Relaxed structures: VSb2Se4

In VSb2Se4, one V atom in 4 (site 1 of 2) was replaced by Ti, Mo or W. All runs used one cell of 28 atoms, in which the atoms and the lattice relaxed.

VSb2Se4 (P-1), spin-polarized, relaxed in rVV10:
{"group": "P-1", "cell": {"a": 4.006, "b": 6.888, "c": 14.326, "alpha": 87.63, "beta": 81.97, "gamma": 73.09}, "sites": [["Sb", "2i", 0.1457, 0.0807, 0.6283], ["Sb", "2i", 0.218, 0.4253, 0.1386], ["Se", "2i", 0.1475, 0.2517, 0.4533], ["Se", "2i", 0.1581, 0.8556, 0.8282], ["Se", "2i", 0.3886, 0.2599, 0.963], ["Se", "2i", 0.4872, 0.3505, 0.6755], ["V", "1a", 0, 0, 0], ["V", "1h", 0.5, 0.5, 0.5]]}

Ti substituting for V (site 1 of 2) in VSb2Se4 (P-1), 1 in 4, spin-polarized, relaxed in rVV10:
{"group": "P-1", "cell": {"a": 6.935, "b": 7.967, "c": 14.353, "alpha": 82.09, "beta": 87.77, "gamma": 73.32}, "sites": [["Sb", "2i", 0.0829, 0.0725, 0.6275], ["Sb", "2i", 0.083, 0.5724, 0.6282], ["Sb", "2i", 0.4249, 0.1102, 0.1413], ["Sb", "2i", 0.4266, 0.6068, 0.1419], ["Se", "2i", 0.1445, 0.4216, 0.1717], ["Se", "2i", 0.1476, 0.9198, 0.1738], ["Se", "2i", 0.2512, 0.5735, 0.4539], ["Se", "2i", 0.2515, 0.0738, 0.4532], ["Se", "2i", 0.2619, 0.1934, 0.963], ["Se", "2i", 0.2626, 0.6937, 0.9635], ["Se", "2i", 0.3515, 0.2434, 0.6753], ["Se", "2i", 0.3521, 0.7437, 0.6755], ["Ti", "1a", 0, 0, 0], ["V", "1c", 0, 0.5, 0], ["V", "2i", 0.4999, 0.75, 0.5]]}

Mo substituting for V (site 1 of 2) in VSb2Se4 (P-1), 1 in 4, spin-polarized, relaxed in rVV10:
{"group": "P-1", "cell": {"a": 6.888, "b": 7.982, "c": 14.285, "alpha": 82.56, "beta": 86.55, "gamma": 73.21}, "sites": [["Mo", "1a", 0, 0, 0], ["Sb", "2i", 0.0768, 0.0754, 0.6281], ["Sb", "2i", 0.0775, 0.5751, 0.6275], ["Sb", "2i", 0.4303, 0.601, 0.1478], ["Sb", "2i", 0.4338, 0.1091, 0.1408], ["Se", "2i", 0.1422, 0.4217, 0.1714], ["Se", "2i", 0.146, 0.9222, 0.1704], ["Se", "2i", 0.2544, 0.073, 0.4518], ["Se", "2i", 0.2564, 0.5712, 0.4515], ["Se", "2i", 0.2601, 0.1917, 0.9642], ["Se", "2i", 0.2622, 0.6961, 0.9671], ["Se", "2i", 0.3434, 0.7486, 0.6761], ["Se", "2i", 0.345, 0.2472, 0.6766], ["V", "1c", 0, 0.5, 0], ["V", "2i", 0.4994, 0.7506, 0.4998]]}

W substituting for V (site 1 of 2) in VSb2Se4 (P-1), 1 in 4, spin-polarized, relaxed in rVV10:
{"group": "P-1", "cell": {"a": 6.946, "b": 7.884, "c": 14.216, "alpha": 82.32, "beta": 85.78, "gamma": 73.5}, "sites": [["Sb", "2i", 0.0758, 0.0755, 0.6279], ["Sb", "2i", 0.078, 0.5741, 0.6266], ["Sb", "2i", 0.4234, 0.6017, 0.1528], ["Sb", "2i", 0.4352, 0.1098, 0.1443], ["Se", "2i", 0.1376, 0.4222, 0.1717], ["Se", "2i", 0.1392, 0.9245, 0.1693], ["Se", "2i", 0.2565, 0.0742, 0.4493], ["Se", "2i", 0.2601, 0.1869, 0.9641], ["Se", "2i", 0.2616, 0.5706, 0.449], ["Se", "2i", 0.2644, 0.7012, 0.9664], ["Se", "2i", 0.3391, 0.7483, 0.6774], ["Se", "2i", 0.343, 0.2454, 0.6775], ["V", "1c", 0, 0.5, 0], ["V", "2i", 0.4985, 0.7517, 0.5001], ["W", "1a", 0, 0, 0]]}
